Relaxed structures: Fm-3m LiBr(100) on I4/mmm BaO2(001)

1 cell of LiBr(100) on 1 of BaO2(001), with [01-1] along [100]; the film is strained by −1.5% and −1.5% in the plane and +1.2% along its normal. The learned potential PET-MAD placed the film on the substrate, for up to three pairs of terminations. DFT then relaxed up to 6 Å on each side of the interface, with the rest of the substrate held and the rest of the film rigid, and the same atoms of each slab alone.

The interface (6 Ba, 7 Br, 7 Li and 12 O atoms), relaxed in r2SCAN+rVV10:
32
Lattice="3.7904 0 0 0 3.7904 0 0 0 50.4" pbc="T T F"
O 3.787 3.781 6.513
Ba 1.89 1.881 7.271
O 3.784 3.783 8.007
O 1.892 1.896 9.91
Ba 3.787 3.784 10.651
O 1.895 1.895 11.388
O 0 0 13.305
Ba 1.895 1.895 14.05
O 0 0 14.795
O 1.895 1.895 16.711
Ba 0 0 17.456
O 1.895 1.895 18.201
O 0 0 20.118
Ba 1.895 1.895 20.864
O 0 0.001 21.596
O 1.896 1.899 23.551
Ba 0.001 0.002 24.242
O 1.896 1.898 25.035
Li 1.895 1.9 27.133
Br 3.79 0.005 27.441
Br 1.894 1.902 30.131
Li 3.788 0.007 30.189
Br 3.789 0.006 32.886
Li 1.893 1.902 32.886
Li 3.789 0.006 35.641
Br 1.893 1.902 35.641
Br 3.789 0.006 38.395
Li 1.893 1.902 38.395
Br 1.898 1.899 41.103
Li 0.011 0.012 41.192
Li 1.893 1.902 43.675
Br 3.788 0.002 43.922

The strained slab of Fm-3m LiBr(100) alone (7 Br and 7 Li atoms), relaxed in r2SCAN+rVV10:
14
Lattice="3.7904 0 0 0 3.7904 0 0 0 30.24" pbc="T T F"
Br 3.789 3.789 6.841
Li 1.893 1.902 7.095
Li 3.787 0.01 9.56
Br 1.895 1.902 9.661
Br 3.788 0.008 12.362
Li 1.893 1.903 12.362
Li 3.788 0.008 15.117
Br 1.893 1.903 15.117
Br 3.788 0.008 17.872
Li 1.893 1.903 17.872
Br 1.898 1.9 20.579
Li 0.01 0.014 20.668
Li 1.892 1.903 23.151
Br 3.787 0.003 23.399
